Relaxed surfaces of ScYVFe3 (P63mc)

Miller indices refer to the conventional cell with roughly a = 5.2 Å, c = 8.3 Å. A slab's termination, or an adsorbate's site, needn't be the most stable one. Unless it was free, the lattice is the bulk crystal's, which may come from another functional.

A (10-10) slab (18 Fe, 6 Sc, 6 V and 6 Y atoms, net moment 19.5 μB), relaxed in r2SCAN:
36
Lattice="5.2304 0 0 0 8.3366 0 0 0 27.4523" pbc="T T F"
Y 0 7.899 7.445
Sc 0 4.597 7.685
Fe 2.615 6.192 7.884
Fe 1.262 2.071 8.583
Fe 3.968 2.071 8.583
V 2.615 0.011 9.112
V 2.615 4.129 9.157
Fe 1.225 6.248 9.886
Fe 4.005 6.248 9.886
Sc 0 0.487 10.634
Y 0 3.623 10.742
Fe 2.615 2.085 10.773
Sc 2.615 4.68 12.233
Fe 0 6.266 12.164
Y 2.615 7.779 12.169
Fe 1.347 2.079 12.993
Fe 3.883 2.079 12.993
V 0 0.011 13.696
V 0 4.179 13.756
Fe 1.347 6.247 14.459
Fe 3.883 6.247 14.459
Sc 2.615 0.512 15.219
Fe 0 2.098 15.288
Y 2.615 3.611 15.283
Fe 2.615 6.254 16.679
Y 0 7.791 16.711
Sc 0 4.655 16.818
Fe 1.225 2.08 17.566
Fe 4.005 2.08 17.566
V 2.615 4.179 18.34
V 2.615 8.297 18.295
Fe 1.262 6.239 18.869
Fe 3.968 6.239 18.869
Fe 2.615 2.024 19.568
Sc 0 0.429 19.767
Y 0 3.731 20.008

A (0001) slab (24 Fe, 8 Sc, 8 V and 8 Y atoms, net moment 22.2 μB), relaxed in r2SCAN with the first 22 atoms held:
48
Lattice="5.2304 0 0 0 9.0593 0 0 0 31.9731" pbc="T T F"
Sc 0 3.02 12.323
Sc 2.615 7.549 12.323
Fe 1.339 0.773 13.893
Fe 3.891 0.773 13.893
Fe 2.615 2.983 13.893
Fe 1.276 5.303 13.893
Fe 3.954 5.303 13.893
Fe 0 7.513 13.893
Y 0 3.02 15.43
Y 2.615 7.549 15.43
V 0 0 15.987
V 2.615 4.53 15.987
Sc 2.615 1.51 16.492
Sc 0 6.04 16.492
Fe 0 1.546 18.061
Fe 1.276 3.756 18.061
Fe 3.954 3.756 18.061
Fe 2.615 6.076 18.061
Fe 1.339 8.286 18.061
Fe 3.891 8.286 18.061
Y 2.615 1.51 19.598
Y 0 6.04 19.598
V 0 0.025 7.934
Sc 2.615 1.773 8.228
Sc 0 5.873 8.252
Fe 0 1.637 9.653
Fe 1.254 3.777 9.747
Fe 3.976 3.777 9.747
Fe 2.615 6.1 9.693
Fe 1.367 8.255 9.68
Fe 3.863 8.255 9.68
Y 2.615 1.508 11.262
Y 0 6.045 11.275
V 0 0 11.808
V 2.615 4.531 11.806
V 2.615 4.528 20.176
V 0 9.053 20.152
Sc 0 3.014 20.727
Sc 2.615 7.545 20.718
Fe 1.353 0.74 22.142
Fe 3.877 0.74 22.142
Fe 0 7.504 22.222
Fe 2.615 2.901 22.29
Fe 1.254 5.326 22.265
Fe 3.976 5.326 22.265
Y 2.615 7.79 23.84
Y 0 2.658 23.871
V 2.615 4.538 24.023

A (10-11) slab (36 Fe, 12 Sc, 12 V and 12 Y atoms, net moment 37.6 μB), relaxed in r2SCAN with the first 26 atoms held:
72
Lattice="5.2304 0 0 0 18.9754 0 0 0 27.2402" pbc="T T F"
V 2.615 1.501 11.63
V 0 10.988 11.63
Y 0 5.395 12.028
Fe 0 8.411 11.989
Y 2.615 14.882 12.028
Fe 2.615 17.898 11.989
Y 0 0.29 12.691
Y 2.615 9.778 12.691
Fe 1.276 2.955 13.3
Fe 3.954 2.955 13.3
Fe 1.339 12.442 13.3
Fe 3.891 12.442 13.3
V 2.615 5.163 13.62
V 0 14.651 13.62
Fe 1.276 7.356 13.931
Fe 3.954 7.356 13.931
Fe 1.339 16.843 13.931
Fe 3.891 16.843 13.931
Sc 2.615 0.503 14.525
Sc 0 9.99 14.525
Fe 0 1.9 15.242
Sc 0 4.886 15.188
Fe 2.615 11.387 15.242
Sc 2.615 14.374 15.188
V 2.615 8.826 15.61
V 0 18.313 15.61
V 0 4.334 7.892
Y 2.615 7.34 7.918
Y 0 17.174 7.95
Fe 0 1.211 8.338
Fe 2.615 10.423 8.327
Y 2.615 2.408 8.454
Y 0 11.915 8.522
Fe 1.24 14.665 9.41
Fe 3.991 14.665 9.41
Fe 1.428 5.138 9.465
Fe 3.802 5.138 9.465
V 0 7.28 9.561
V 2.615 16.874 9.595
Fe 1.294 0.029 9.948
Fe 3.936 0.029 9.948
Fe 1.302 9.436 9.954
Fe 3.928 9.436 9.954
Sc 2.615 12.161 10.443
Sc 0 2.704 10.481
Sc 2.615 7.082 11.181
Fe 0 13.511 11.21
Sc 0 16.557 11.165
Fe 2.615 4.002 11.292
Fe 2.615 6.303 15.912
Fe 0 15.69 15.938
Y 0 12.669 15.986
Y 2.615 3.253 16.163
Y 0 7.643 16.663
Fe 1.303 0.815 16.954
Fe 3.927 0.815 16.954
Y 2.615 17.165 17.055
Fe 1.313 10.238 17.355
Fe 3.918 10.238 17.355
V 2.615 12.369 17.609
Fe 1.344 5.302 17.753
Fe 3.886 5.302 17.753
Fe 1.276 14.496 17.793
Fe 3.954 14.496 17.793
V 0 3.093 17.963
Sc 2.615 7.83 18.577
Fe 2.615 1.367 18.713
Sc 0 0.107 18.953
Fe 0 9.083 19.072
Sc 0 12.025 19.071
V 0 6.186 19.371
Sc 2.615 3.958 19.547

A (10-12) slab (24 Fe, 8 Sc, 8 V and 8 Y atoms, net moment 23.4 μB), relaxed in r2SCAN with the first 18 atoms held:
48
Lattice="5.2304 0 0 0 12.3113 0 0 0 27.328" pbc="T T F"
Sc 0 6.588 11.499
Fe 2.615 2.579 11.656
V 2.615 5.135 12.149
V 0 11.291 12.149
Fe 2.615 7.678 12.629
Y 0 3.647 12.762
Fe 1.339 0.953 13.153
Fe 3.891 0.953 13.153
Sc 2.615 10.522 13.543
Y 0 8.691 13.784
Fe 1.276 5.971 14.2
Fe 3.954 5.971 14.2
Sc 2.615 3.255 14.566
Fe 0 11.558 14.723
V 0 1.802 15.217
V 2.615 7.958 15.217
Fe 0 4.345 15.696
Y 2.615 0.314 15.829
Y 0 3.286 7.594
Fe 1.285 0.411 8.228
Fe 3.945 0.411 8.228
Sc 2.615 10.118 8.401
Fe 0 5.879 8.981
V 2.615 2.42 9.066
V 0 8.605 9.15
Y 2.615 6.74 9.304
Fe 0 11.066 9.585
Fe 1.27 4.231 10.133
Fe 3.96 4.231 10.133
Sc 0 1.573 10.434
Y 2.615 12.058 10.754
Fe 1.383 9.262 11.06
Fe 3.847 9.262 11.06
Fe 1.234 9.938 16.307
Fe 3.997 9.938 16.307
Sc 0 7.213 16.654
Y 2.615 5.34 16.846
Fe 1.332 2.624 17.246
Fe 3.898 2.624 17.246
Sc 0 0.114 17.814
Fe 2.615 8.19 17.782
V 2.615 10.677 18.23
V 0 4.473 18.286
Fe 2.615 1.03 18.538
Fe 1.307 6.484 19.128
Fe 3.923 6.484 19.128
Y 0 9.153 19.164
Sc 2.615 3.638 19.555
